Relaxed point defects in Ca3Si2P4 (P21/c)

Each is one defect in a periodic cell, named by the atoms that it adds and removes. Nearby atoms may have rearranged, and its site needn't be the most stable one. Unless it was free, the lattice is the bulk crystal's, which may come from another functional.

Na in place of one Ca atom (Ca71NaP96Si48, charge -1), relaxed in r2SCAN:
216
Lattice="9.0364 0 12.8769 0 17.2406 0 -16.7569 0 6.4309" pbc="T T T"
P -0.242 11.829 1.425
P -0.706 7.562 1.563
P -4.17 1.174 1.677
P -0.586 16.18 1.653
P -1.073 3.202 1.814
P -4.261 5.185 1.783
Si -5.917 13.077 2.666
Si 1.175 13.079 2.668
Si -2.733 2.223 3.035
Ca -2.787 11.791 3.135
Ca -3.068 16.172 3.137
Ca -3.123 7.614 3.183
Ca -6.537 9.618 3.247
Ca 0.556 9.611 3.243
Ca -6.591 1.08 3.288
Ca 0.519 1.108 3.252
Ca 0.244 5.43 3.251
Ca -6.877 5.453 3.293
Si -6.948 15.03 3.4
Si 0.147 15.035 3.401
Si -3.764 4.167 3.772
P -8.621 14.035 4.643
P -1.529 14.036 4.643
P -5.416 12.061 4.653
P 1.675 12.06 4.655
P -9.071 1.062 4.78
P -1.985 1.065 4.779
P -5.5 16.062 4.752
P 1.589 16.068 4.755
P -12.538 7.441 4.898
P -5.449 7.445 4.898
P 1.643 7.439 4.897
P -8.961 9.686 4.868
P -1.871 9.684 4.869
P -12.61 3.442 4.981
P -5.551 3.445 5.006
P 1.567 3.445 4.999
P -9.408 5.423 5.005
P -2.332 5.413 5.007
Si -14.299 12.788 5.882
Si -7.203 12.787 5.885
Si -0.112 12.787 5.885
Si -4.002 6.406 6.249
Si -11.095 6.395 6.255
Si 3.091 6.41 6.253
Ca -11.512 1.02 6.405
Ca -4.41 1.005 6.399
Ca 2.681 1.004 6.396
Ca -11.452 9.69 6.358
Ca -4.358 9.696 6.358
Ca 2.732 9.694 6.356
Ca -11.177 14.078 6.357
Ca -4.075 14.074 6.355
Ca 3.015 14.079 6.353
Na -15.283 3.166 6.523
Ca -8.173 3.173 6.516
Ca -1.058 3.171 6.497
Ca -14.974 7.516 6.508
Ca -7.88 7.54 6.508
Ca -0.784 7.536 6.502
Ca -7.823 16.248 6.465
Ca -14.919 16.286 6.461
Ca -0.731 16.253 6.457
Si -15.324 10.831 6.613
Si -8.233 10.834 6.619
Si -1.142 10.834 6.619
Si -12.153 4.45 6.974
Si -5.038 4.458 6.987
Si 2.059 4.457 6.985
P -9.907 11.828 7.86
P -2.817 11.827 7.862
P 4.273 11.829 7.862
P -13.797 13.804 7.867
P -6.699 13.801 7.873
P 0.388 13.803 7.873
P -10.358 7.559 7.999
P -3.271 7.558 8
P 3.817 7.561 8.005
P -13.88 9.797 7.967
P -6.785 9.8 7.971
P 0.303 9.798 7.972
P -13.798 1.152 8.121
P -6.733 1.181 8.116
P 0.355 1.18 8.116
P -10.239 16.177 8.086
P -3.157 16.179 8.088
P 3.93 16.178 8.093
P -10.709 3.216 8.222
P -3.615 3.209 8.225
P 3.474 3.209 8.232
P -13.904 5.198 8.224
P -6.821 5.183 8.221
P 0.268 5.18 8.217
Si -8.488 13.075 9.104
Si -1.399 13.077 9.104
Si 5.691 13.077 9.106
Si -12.383 2.201 9.462
Si -5.288 2.215 9.469
Si 1.801 2.214 9.469
Ca -12.788 7.606 9.613
Ca -5.699 7.62 9.624
Ca 1.391 7.62 9.622
Ca -12.459 11.789 9.57
Ca -5.364 11.789 9.577
Ca 1.728 11.79 9.575
Ca -12.732 16.171 9.576
Ca -5.646 16.168 9.579
Ca 1.446 16.166 9.576
Ca -9.169 1.087 9.725
Ca -2.073 1.083 9.728
Ca 5.025 1.084 9.734
Ca -9.455 5.449 9.73
Ca -2.355 5.45 9.732
Ca 4.744 5.452 9.734
Ca -9.112 9.614 9.683
Ca -2.018 9.617 9.684
Ca 5.073 9.617 9.688
Si -9.517 15.028 9.836
Si -2.429 15.03 9.839
Si 4.662 15.031 9.843
Si -13.4 4.171 10.186
Si -6.32 4.166 10.206
Si 0.769 4.165 10.205
P -7.987 12.056 11.091
P -0.899 12.06 11.092
P 6.194 12.062 11.094
P -11.191 14.031 11.076
P -4.102 14.035 11.081
P 2.985 14.033 11.083
P -11.64 1.065 11.226
P -4.558 1.066 11.22
P 2.528 1.063 11.219
P -8.073 16.064 11.19
P -0.984 16.065 11.191
P 6.107 16.066 11.193
P -8.02 7.44 11.334
P -0.933 7.443 11.336
P 6.146 7.451 11.342
P -11.537 9.685 11.302
P -4.443 9.682 11.308
P 2.643 9.686 11.308
P -8.107 3.444 11.434
P -1.019 3.442 11.436
P 6.073 3.448 11.442
P -4.901 5.414 11.447
P 2.189 5.416 11.445
P -11.988 5.413 11.455
Si -9.776 12.784 12.32
Si -2.686 12.786 12.324
Si 4.406 12.787 12.324
Si -6.576 6.406 12.692
Si 0.515 6.407 12.688
Si 7.606 6.406 12.683
Ca -6.988 1.004 12.846
Ca 0.104 1.004 12.844
Ca 7.228 1.032 12.844
Ca -6.931 9.69 12.802
Ca 0.158 9.698 12.797
Ca 7.251 9.696 12.801
Ca -6.652 14.074 12.796
Ca 0.44 14.073 12.795
Ca 7.54 14.081 12.792
Ca 3.458 3.169 12.949
Ca -10.451 7.537 12.946
Ca -10.4 16.25 12.902
Ca -3.306 16.249 12.91
Ca 3.79 16.25 12.905
Ca -10.732 3.17 12.951
Ca -3.648 3.172 12.966
Ca -3.361 7.534 12.958
Ca 3.73 7.542 12.951
Si -10.807 10.832 13.053
Si -3.715 10.832 13.059
Si 3.375 10.834 13.058
Si -7.611 4.456 13.427
Si -0.515 4.456 13.425
Si 6.576 4.456 13.438
P -5.389 11.825 14.299
P 1.701 11.828 14.301
P -9.277 13.8 14.308
P -2.184 13.801 14.311
P 4.907 13.802 14.312
P -5.845 7.549 14.444
P 1.241 7.561 14.439
P -9.361 9.8 14.408
P -2.268 9.797 14.411
P 4.82 9.801 14.413
P -9.314 1.183 14.545
P -5.726 16.178 14.52
P 1.357 16.176 14.525
P -2.216 1.182 14.558
P -6.195 3.207 14.662
P 0.912 3.205 14.656
P -9.4 5.177 14.654
P -2.297 5.178 14.658
Si -3.975 13.079 15.543
Si -7.865 2.201 15.921
Si -0.762 2.217 15.907
Ca -7.937 11.79 16.013
Ca -0.849 11.791 16.017
Ca -8.218 16.175 16.014
Ca -1.131 16.172 16.02
Ca -8.278 7.61 16.066
Ca -1.184 7.614 16.066
Ca -4.595 9.61 16.127
Ca -4.662 1.105 16.19
Ca -4.949 5.427 16.208
Si -5.004 15.035 16.275
Si -8.882 4.169 16.651
Si -1.794 4.162 16.652
P -3.472 12.06 17.528
P -6.675 14.036 17.514
P -7.14 1.043 17.643
P -3.557 16.068 17.626
P -7.02 9.683 17.742
P -7.485 5.43 17.883

Ge in place of one P atom (Ca36GeP47Si24, charge +1), relaxed in r2SCAN:
108
Lattice="-9.6652 0 6.4334 1.9447 0 12.8744 0 17.2406 0" pbc="T T T"
P -0.296 11.724 1.347
P -0.709 7.521 1.548
P -0.653 16.279 1.632
P -1.034 3.217 1.799
Si -2.7 2.214 3.043
Ca -2.81 11.773 3.125
Ca -3.126 7.608 3.189
Si -0.036 14.927 3.241
Ca -3.121 16.195 3.155
Ca 0.465 1.106 3.261
Ca 0.227 5.449 3.311
Si -3.729 4.166 3.783
P -1.662 14.056 4.625
P -5.412 12.048 4.655
P -1.954 1.05 4.795
P -5.51 16.089 4.779
P -5.441 7.438 4.918
P -1.853 9.701 4.859
P -5.52 3.442 5.02
P -2.313 5.418 5.023
Si -7.227 12.767 5.823
Si -0.207 12.887 5.926
Si -3.989 6.406 6.264
Ca -4.105 14.072 6.347
Ca -4.403 0.987 6.436
Ca -4.347 9.7 6.369
Ca -8.153 3.168 6.525
Ca -1.067 3.164 6.517
Ca -7.876 7.518 6.507
Ca -0.788 7.56 6.513
Ca -0.743 16.192 6.464
Ca -7.855 16.255 6.451
Si -8.239 10.793 6.56
Si -1.134 10.863 6.61
Si -5.021 4.455 7.003
P -6.741 13.822 7.768
P -2.822 11.838 7.869
P 0.359 13.821 7.916
P -3.268 7.569 8.005
P -6.806 9.823 7.982
P 0.31 9.818 7.959
P 0.37 1.15 8.079
P -3.14 16.153 8.091
P -6.756 1.129 8.17
P -3.617 3.189 8.242
P -6.817 5.177 8.224
P 0.259 5.175 8.206
Si -8.59 13.092 8.857
Si -1.416 13.078 9.141
Si -5.294 2.197 9.482
Ca -5.697 7.636 9.624
Ca 1.386 7.596 9.608
Ca -9.169 9.527 9.591
Ca -5.353 11.846 9.551
Ca -5.602 16.095 9.563
Ca 1.442 16.188 9.602
Ca -2.069 1.068 9.717
Ca -2.363 5.449 9.722
Ca -2.025 9.626 9.677
Si -2.423 15.034 9.873
Si -6.315 4.157 10.205
Si 0.76 4.155 10.192
P -0.897 12.052 11.108
Ge -7.846 12.805 11.109
P -4.094 14.048 11.117
P -8.001 15.456 11.102
P -4.568 1.033 11.219
P -0.97 16.083 11.203
P -0.94 7.425 11.316
P -8.023 7.481 11.339
P -4.464 9.71 11.304
P -8.1 3.405 11.432
P -1.033 3.439 11.428
P -4.905 5.412 11.442
Si -2.681 12.783 12.337
Si -6.58 6.405 12.675
Si 0.507 6.384 12.664
Ca 0.079 1.046 12.828
Ca 0.151 9.657 12.76
Ca 0.435 14.08 12.803
Ca -6.929 1.018 12.883
Ca -3.642 3.17 12.948
Ca -3.363 7.536 12.935
Ca -6.893 9.683 12.858
Ca -3.277 16.274 12.91
Si -3.701 10.822 13.063
Ca -6.418 14.084 13.158
Si -0.524 4.445 13.422
Si -7.615 4.451 13.415
P -2.181 13.81 14.317
P -5.846 7.537 14.433
P -2.255 9.767 14.396
P -5.358 11.76 14.369
P -2.227 1.205 14.575
P -5.682 16.299 14.594
P -6.19 3.216 14.664
P -2.302 5.171 14.665
Si -3.954 13.075 15.559
Si -7.866 2.207 15.89
Ca -7.962 11.769 16.03
Ca -4.568 9.581 16.134
Ca -4.628 1.142 16.226
Ca -4.919 5.447 16.176
Si -4.986 15.053 16.295
P -6.697 14.04 17.475
P -7.148 1.087 17.662
P -7.013 9.624 17.706
P -7.479 5.391 17.872

Ge in place of one P atom (Ca36GeP47Si24, charge +3), loosely relaxed in r2SCAN:
108
Lattice="-9.6652 0 6.4334 1.9447 0 12.8744 0 17.2406 0" pbc="T T T"
P -0.302 11.79 1.474
P -0.695 7.592 1.556
P -0.587 16.199 1.648
P -1.041 3.207 1.779
Si -2.713 2.186 3.008
Ca -3.142 7.504 3.076
Ca -2.859 11.889 3.095
Ca -3.091 16.191 3.125
Ca 0.275 5.422 3.158
Si 0.118 15.059 3.394
Si -3.756 4.117 3.727
P -5.43 12.088 4.645
P -1.596 14.088 4.62
P -1.994 1.054 4.769
P -5.51 16.07 4.75
P -2.311 5.367 4.921
P -5.411 7.544 4.855
P -5.532 3.489 5.002
Ge -1.734 9.09 5.826
Si -7.235 12.795 5.907
Si -0.192 12.886 5.862
Si -3.966 6.416 6.097
Ca -4.415 1.026 6.403
Ca -0.359 6.809 6.441
Ca -4.619 9.897 6.391
Ca -4.125 14.149 6.378
Ca -1.059 3.087 6.511
Ca -8.13 3.159 6.505
Ca -7.88 7.543 6.488
Ca -7.822 16.252 6.476
Ca -0.748 16.275 6.476
Si -8.289 10.837 6.62
Si -1.399 11.183 6.841
Si -4.986 4.499 6.98
P 0.044 9.625 7.549
P -2.972 7.773 7.579
P -6.75 13.796 7.898
P 0.352 13.801 7.887
P -6.864 9.8 8.025
P -6.729 1.202 8.117
P 0.379 1.175 8.143
P -2.989 11.989 8.088
P -3.16 16.218 8.107
P -3.587 3.254 8.229
P -6.771 5.234 8.193
P 0.346 5.037 8.317
Si -8.551 13.08 9.116
Si -1.423 13.197 9.2
Si -5.279 2.235 9.459
Ca -5.618 7.642 9.562
Ca -5.656 16.192 9.584
Ca 1.44 16.176 9.604
Ca -9.161 1.083 9.725
Ca -2.065 1.11 9.745
Ca -2.266 5.463 9.701
Ca 1.402 7.568 9.67
Ca -9.12 9.559 9.691
Ca -2.026 9.669 9.722
Ca -5.478 11.84 9.686
Si -2.451 15.13 9.895
Si -6.297 4.194 10.181
Si 0.839 4.087 10.302
P -8.113 12.028 11.117
P -0.867 12.09 11.101
P -4.114 14.058 11.097
P -4.566 1.084 11.209
P -7.901 7.435 11.205
P -8.093 16.05 11.195
P -0.985 16.113 11.236
P -0.934 7.477 11.322
P -4.438 9.684 11.298
P -8.1 3.479 11.419
P -1.014 3.454 11.439
P -4.841 5.439 11.394
Si -2.693 12.802 12.321
Si -6.525 6.402 12.646
Si 0.502 6.423 12.691
Ca -6.918 9.697 12.739
Ca -6.982 0.998 12.839
Ca 0.116 1.013 12.844
Ca 0.159 9.719 12.795
Ca -6.669 14.09 12.798
Ca 0.445 14.104 12.811
Ca -3.644 3.158 12.936
Ca -3.372 7.539 12.936
Ca -3.331 16.275 12.914
Si -3.701 10.838 13.056
Si -7.541 4.423 13.418
Si -0.517 4.458 13.424
P -5.408 11.823 14.269
P -2.211 13.821 14.307
P -5.896 7.582 14.417
P -2.247 9.795 14.422
P -2.226 1.176 14.54
P -5.756 16.18 14.531
P -2.329 5.158 14.631
P -6.146 3.195 14.677
Si -4.01 13.096 15.521
Si -7.812 2.171 15.926
Ca -7.914 11.851 16.019
Ca -4.924 5.468 16.15
Ca -4.609 9.637 16.071
Ca -4.636 1.071 16.168
Si -5.022 15.046 16.281
P -6.691 14.032 17.522
P -7.099 1.035 17.676
P -7.031 9.691 17.711
P -7.457 5.424 17.927

Ge in place of one P atom (Ca36GeP47Si24, charge +2, atomic moments summing to 0.5 μB), relaxed in r2SCAN:
108
Lattice="-9.6652 0 6.4334 1.9447 0 12.8744 0 17.2406 0" pbc="T T T"
P -0.283 11.74 1.373
P -0.713 7.526 1.544
P -0.637 16.232 1.658
P -1.031 3.207 1.793
Si -2.695 2.216 3.041
Ca -2.821 11.766 3.124
Ca -3.13 7.6 3.186
Ca -3.14 16.195 3.158
Ca 0.486 1.129 3.269
Ca 0.226 5.444 3.305
Si -0.032 14.963 3.324
Si -3.728 4.166 3.783
P -5.415 12.048 4.644
P -1.661 14.058 4.631
P -1.946 1.042 4.783
P -5.512 16.087 4.78
P -5.443 7.439 4.917
P -1.851 9.698 4.856
P -5.517 3.441 5.02
P -2.313 5.418 5.021
Si -7.226 12.766 5.806
Si -0.216 12.891 5.95
Si -3.989 6.407 6.262
Ca -4.103 14.08 6.336
Ca -4.4 0.997 6.432
Ca -4.348 9.692 6.367
Ca -7.847 16.281 6.445
Ca -8.149 3.174 6.522
Ca -1.065 3.167 6.513
Ca -7.876 7.515 6.509
Ca -0.787 7.544 6.516
Ca -0.751 16.219 6.49
Si -8.234 10.797 6.558
Si -1.13 10.849 6.606
Si -5.02 4.457 7.003
P -6.728 13.837 7.753
P -2.814 11.843 7.858
P 0.362 13.83 7.925
P -3.268 7.57 8.003
P -6.808 9.837 7.989
P 0.313 9.817 7.956
P 0.371 1.156 8.083
P -3.146 16.154 8.092
P -6.751 1.134 8.161
P -3.615 3.189 8.239
P -6.816 5.179 8.221
P 0.261 5.173 8.206
Si -8.563 13.122 8.801
Si -1.416 13.08 9.144
Si -5.29 2.2 9.479
Ca -5.333 11.847 9.538
Ca -5.695 7.627 9.62
Ca 1.387 7.585 9.607
Ca -9.165 9.487 9.602
Ca -5.596 16.117 9.564
Ca 1.439 16.198 9.606
Ca -2.071 1.082 9.718
Ca -2.361 5.446 9.718
Ca -2.026 9.613 9.674
Si -2.429 15.036 9.873
Si -6.314 4.159 10.201
Si 0.762 4.157 10.193
P -0.909 12.047 11.111
Ge -7.876 12.923 11.081
P -4.104 14.06 11.122
P -7.998 15.528 11.134
P -4.569 1.037 11.219
P -0.974 16.083 11.202
P -0.94 7.424 11.313
P -8.021 7.467 11.339
P -4.477 9.717 11.299
P -8.097 3.409 11.431
P -1.031 3.438 11.426
P -4.901 5.411 11.438
Si -2.691 12.787 12.336
Si -6.574 6.394 12.676
Si 0.507 6.383 12.661
Ca 0.08 1.052 12.815
Ca 0.145 9.653 12.751
Ca 0.411 14.078 12.783
Ca -6.928 1.038 12.885
Ca -3.641 3.174 12.945
Ca -3.361 7.524 12.935
Ca -6.891 9.644 12.871
Ca -3.277 16.289 12.91
Si -3.71 10.823 13.059
Ca -6.401 14.113 13.169
Si -7.614 4.448 13.417
Si -0.523 4.443 13.419
P -2.19 13.811 14.316
P -5.84 7.526 14.436
P -2.258 9.772 14.387
P -5.373 11.759 14.356
P -2.217 1.202 14.572
P -5.685 16.312 14.601
P -6.188 3.217 14.669
P -2.3 5.166 14.664
Si -3.967 13.076 15.551
Si -7.864 2.211 15.893
Ca -7.962 11.766 16.027
Ca -4.57 9.572 16.131
Ca -4.624 1.157 16.229
Ca -4.915 5.442 16.179
Si -4.993 15.059 16.295
P -6.702 14.049 17.487
P -7.146 1.088 17.665
P -7.015 9.631 17.709
P -7.478 5.393 17.873

Ge in place of one P atom (Ca72GeP95Si48, charge -1), relaxed in r2SCAN:
216
Lattice="9.0364 0 12.8769 0 17.2406 0 -16.7569 0 6.4309" pbc="T T T"
P -0.25 11.836 1.375
P -0.705 7.554 1.562
P -0.592 16.19 1.647
P -4.169 1.182 1.681
P -1.05 3.208 1.792
P -4.254 5.187 1.779
Si 1.21 13.045 2.662
Si -5.914 13.08 2.665
Si -2.724 2.216 3.035
Ca -2.759 11.802 3.136
Ca -3.063 16.157 3.145
Ca -3.124 7.64 3.192
Ca -6.535 9.627 3.245
Ca 0.553 9.636 3.235
Ca -6.594 1.076 3.292
Ca 0.491 1.068 3.29
Ca 0.212 5.45 3.299
Ca -6.879 5.456 3.295
Si -6.949 15.03 3.399
Si 0.15 15.001 3.384
Si -3.753 4.17 3.765
P -8.624 14.036 4.64
P -1.54 14.054 4.65
Ge 1.789 11.967 4.697
P -5.416 12.064 4.651
P 1.579 16.076 4.747
P -9.083 1.065 4.781
P -1.996 1.072 4.786
P -5.505 16.066 4.753
P -12.542 7.438 4.887
P -5.455 7.445 4.898
P 1.638 7.419 4.9
P -8.961 9.685 4.865
P -1.884 9.694 4.88
P -12.63 3.44 4.995
P -5.542 3.442 4.996
P 1.554 3.432 5.001
P -9.423 5.415 5.007
P -2.337 5.418 5.011
Si -14.295 12.787 5.859
Si -7.201 12.79 5.882
Si -0.086 12.807 5.893
Si -11.099 6.408 6.247
Si -4.01 6.411 6.252
Si 3.085 6.399 6.255
Ca -11.512 0.993 6.402
Ca -4.42 0.997 6.404
Ca 2.671 0.984 6.4
Ca -11.453 9.703 6.352
Ca -4.356 9.709 6.363
Ca 2.736 9.677 6.366
Ca -11.188 14.071 6.358
Ca -4.062 14.069 6.352
Ca 3 14.077 6.372
Ca -15.261 3.165 6.514
Ca -8.167 3.171 6.514
Ca -1.073 3.172 6.517
Ca -14.976 7.545 6.5
Ca -7.883 7.549 6.511
Ca -0.79 7.567 6.51
Ca -14.921 16.229 6.457
Ca -7.826 16.24 6.465
Ca -0.736 16.233 6.46
Si -15.332 10.832 6.594
Si -8.233 10.838 6.616
Si -1.145 10.87 6.622
Si 2.055 4.449 6.988
Si -12.131 4.456 6.983
Si -5.04 4.457 6.983
P -13.787 13.811 7.818
P -13.877 9.786 7.93
P -9.905 11.83 7.853
P -2.842 11.824 7.889
P 4.28 11.829 7.872
P -6.7 13.805 7.869
P 0.352 13.818 7.911
P 3.821 7.541 8.012
P -10.371 7.559 7.996
P -3.283 7.557 8.004
P -6.787 9.801 7.969
P 0.289 9.804 7.983
P -13.833 1.176 8.109
P -6.743 1.181 8.116
P 0.35 1.18 8.121
P -10.25 16.182 8.084
P -3.168 16.183 8.092
P 3.934 16.187 8.097
P -10.714 3.205 8.224
P -3.623 3.208 8.227
P 3.47 3.201 8.232
P -13.919 5.18 8.211
P -6.827 5.183 8.215
P 0.268 5.183 8.218
Si -8.489 13.079 9.098
Si -1.424 13.085 9.119
Si 5.694 13.07 9.107
Si -12.389 2.208 9.465
Si -5.296 2.214 9.469
Si 1.797 2.211 9.474
Ca -12.801 7.634 9.618
Ca -5.707 7.627 9.622
Ca 1.387 7.634 9.618
Ca -12.481 11.795 9.574
Ca -5.362 11.795 9.576
Ca 1.719 11.799 9.559
Ca -12.751 16.141 9.574
Ca -5.651 16.164 9.576
Ca 1.436 16.155 9.577
Ca -9.172 1.076 9.728
Ca -2.079 1.077 9.729
Ca 5.013 1.077 9.733
Ca 4.729 5.448 9.741
Ca -9.46 5.455 9.732
Ca -2.36 5.453 9.731
Ca -9.113 9.626 9.68
Ca -2.027 9.629 9.683
Ca 5.073 9.628 9.688
Si -9.516 15.032 9.836
Si -2.45 15.034 9.85
Si 4.663 15.027 9.839
Si -13.419 4.162 10.198
Si -6.326 4.167 10.202
Si 0.768 4.167 10.204
P -7.987 12.063 11.086
P -0.912 12.066 11.102
P 6.2 12.066 11.097
P -11.183 14.043 11.067
P -4.124 14.044 11.099
P 2.99 14.035 11.084
P -11.657 1.059 11.214
P -4.565 1.069 11.22
P 2.525 1.064 11.226
P -8.07 16.072 11.189
P -0.995 16.067 11.198
P 6.107 16.065 11.193
P -8.026 7.439 11.335
P -0.937 7.444 11.336
P 6.154 7.442 11.338
P -11.514 9.664 11.299
P -4.453 9.681 11.309
P 2.642 9.691 11.308
P -8.114 3.442 11.432
P -1.022 3.442 11.436
P 6.071 3.434 11.439
P -11.998 5.408 11.441
P -4.907 5.414 11.444
P 2.184 5.417 11.449
Si -9.781 12.787 12.312
Si -2.697 12.789 12.326
Si 4.411 12.788 12.324
Si -6.58 6.407 12.687
Si 0.51 6.411 12.688
Si 7.599 6.408 12.692
Ca -6.995 0.998 12.838
Ca 0.1 0.999 12.841
Ca -6.939 9.7 12.794
Ca 0.157 9.706 12.793
Ca 7.259 9.71 12.8
Ca -6.659 14.073 12.794
Ca 0.44 14.072 12.789
Ca 7.544 14.076 12.797
Ca 7.196 0.988 12.852
Ca -10.746 3.164 12.949
Ca -10.455 7.544 12.947
Ca -3.365 7.547 12.949
Ca -10.402 16.237 12.895
Ca -3.311 16.244 12.907
Ca 3.789 16.241 12.907
Ca -3.647 3.172 12.951
Ca 3.444 3.17 12.957
Ca 3.731 7.553 12.95
Si -10.813 10.833 13.046
Si -3.723 10.835 13.056
Si 3.377 10.838 13.057
Si -7.613 4.456 13.42
Si -0.52 4.457 13.423
Si 6.57 4.456 13.425
P -5.395 11.828 14.297
P 1.702 11.832 14.299
P -9.278 13.801 14.302
P -2.183 13.802 14.308
P 4.908 13.804 14.311
P -5.852 7.557 14.437
P 1.24 7.562 14.438
P -9.364 9.801 14.405
P -2.271 9.802 14.406
P 4.821 9.804 14.412
P -5.737 16.187 14.519
P 1.356 16.18 14.524
P -9.315 1.179 14.55
P -2.222 1.183 14.554
P -9.402 5.177 14.649
P -6.194 3.207 14.662
P 0.898 3.209 14.667
P -2.306 5.184 14.655
Si -3.973 13.08 15.533
Si -7.868 2.212 15.903
Si -0.776 2.216 15.908
Ca -7.941 11.79 16.009
Ca -0.845 11.792 16.011
Ca -8.223 16.161 16.011
Ca -1.129 16.164 16.015
Ca -8.283 7.625 16.056
Ca -1.184 7.628 16.061
Ca -4.594 9.622 16.119
Ca -4.652 1.079 16.168
Ca -4.937 5.452 16.171
Si -5.004 15.033 16.265
Si -8.9 4.163 16.638
Si -1.807 4.168 16.642
P -3.465 12.061 17.509
P -6.68 14.036 17.492
P -3.556 16.069 17.614
P -7.139 1.064 17.653
P -7.023 9.672 17.721
P -7.483 5.411 17.88
